Relaxed surfaces of MnAuTe4 (P21/c)

Miller indices refer to the conventional cell with roughly a = 7.0 Å, b = 6.9 Å, c = 6.8 Å, beta = 89.5°. A slab's termination, or an adsorbate's site, needn't be the most stable one. Unless it was free, the lattice is the bulk crystal's, which may come from another functional.

A (010) slab (4 Au, 4 Mn and 16 Te atoms), relaxed in RPBE:
24
Lattice="6.7801 0 0 -0.0532 7.0627 0 0 0 26.4552" pbc="T T F"
Te 0.909 0.829 6.965
Te 2.487 4.611 6.983
Au 0.098 3.506 7.877
Mn 3.288 0.022 8.063
Te 4.215 2.683 8.267
Te 5.887 6.37 8.584
Te 2.488 6.265 10.613
Te 0.807 2.574 10.72
Au 3.391 3.44 11.336
Mn 6.691 7.003 11.398
Te 5.899 4.391 12.116
Te 4.225 0.692 12.344
Te 0.835 0.693 14.109
Te 2.509 4.391 14.338
Au 0.002 3.44 15.12
Mn 3.301 7.003 15.055
Te 4.196 2.574 15.734
Te 5.878 6.265 15.84
Te 2.496 6.37 17.872
Te 0.825 2.682 18.186
Mn 6.678 0.022 18.391
Au 3.487 3.506 18.576
Te 4.299 0.829 19.49
Te 5.877 4.61 19.47

A (010) slab with H added as an adsorbate (4 Au, 1 H, 4 Mn and 16 Te atoms, net moment 1.2 μB), relaxed in RPBE with the first 12 atoms held:
25
Lattice="6.7801 0 0 -0.0532 7.0627 0 0 0 26.4552" pbc="T T F"
Te 0.909 0.829 5.715
Te 2.487 4.611 5.733
Au 0.098 3.506 6.627
Mn 3.288 0.022 6.813
Te 4.215 2.683 7.017
Te 5.887 6.37 7.334
Te 2.488 6.265 9.363
Te 0.807 2.574 9.47
Au 3.391 3.44 10.086
Mn 6.691 7.003 10.148
Te 5.899 4.391 10.866
Te 4.225 0.692 11.094
Te 0.834 0.698 12.827
Te 2.52 4.43 13.027
Mn 3.292 7.034 13.784
Au 0.043 3.493 13.914
Te 4.203 2.601 14.415
Te 5.896 6.335 14.648
Te 2.411 6.429 16.513
Te 0.793 2.676 16.74
Mn 6.71 0.059 17.143
Au 3.486 3.479 17.177
Te 4.36 0.776 18.147
Te 5.855 4.647 18.072
H 0.439 0.263 18.627

A (010) slab with CO added as an adsorbate (4 Au, 1 C, 4 Mn, 1 O and 16 Te atoms, net moment 2.6 μB), relaxed in RPBE with the first 12 atoms held:
26
Lattice="6.7801 0 0 -0.0532 7.0627 0 0 0 26.4552" pbc="T T F"
Te 0.909 0.829 5.715
Te 2.487 4.611 5.733
Au 0.098 3.506 6.627
Mn 3.288 0.022 6.813
Te 4.215 2.683 7.017
Te 5.887 6.37 7.334
Te 2.488 6.265 9.363
Te 0.807 2.574 9.47
Au 3.391 3.44 10.086
Mn 6.691 7.003 10.148
Te 5.899 4.391 10.866
Te 4.225 0.692 11.094
Te 0.827 0.701 12.825
Te 2.492 4.465 12.99
Mn 3.287 7.056 13.746
Au -0.022 3.57 13.812
Te 4.172 2.619 14.354
Te 5.867 6.4 14.705
Te 2.378 6.427 16.417
Te 0.76 2.646 16.588
Au 3.454 3.503 17.097
Mn 6.739 0.089 17.161
Te 4.365 0.779 18.015
Te 5.868 4.637 17.959
C 0.533 0.345 18.858
O 0.905 0.501 19.953

A (010) slab (4 Au, 4 Mn and 16 Te atoms), relaxed in RPBE with the first 12 atoms held:
24
Lattice="6.7801 0 0 -0.0532 7.0627 0 0 0 26.4552" pbc="T T F"
Te 0.909 0.829 5.715
Te 2.487 4.611 5.733
Au 0.098 3.506 6.627
Mn 3.288 0.022 6.813
Te 4.215 2.683 7.017
Te 5.887 6.37 7.334
Te 2.488 6.265 9.363
Te 0.807 2.574 9.47
Au 3.391 3.44 10.086
Mn 6.691 7.003 10.148
Te 5.899 4.391 10.866
Te 4.225 0.692 11.094
Te 0.839 0.688 12.883
Te 2.513 4.379 13.115
Au 6.731 3.447 13.737
Mn 3.311 7 13.82
Te 4.206 2.564 14.515
Te 5.889 6.249 14.607
Te 2.523 6.329 16.635
Te 0.869 2.62 17.102
Mn 6.666 7.037 17.177
Au 3.522 3.464 17.443
Te 4.338 0.786 18.251
Te 5.907 4.59 18.317
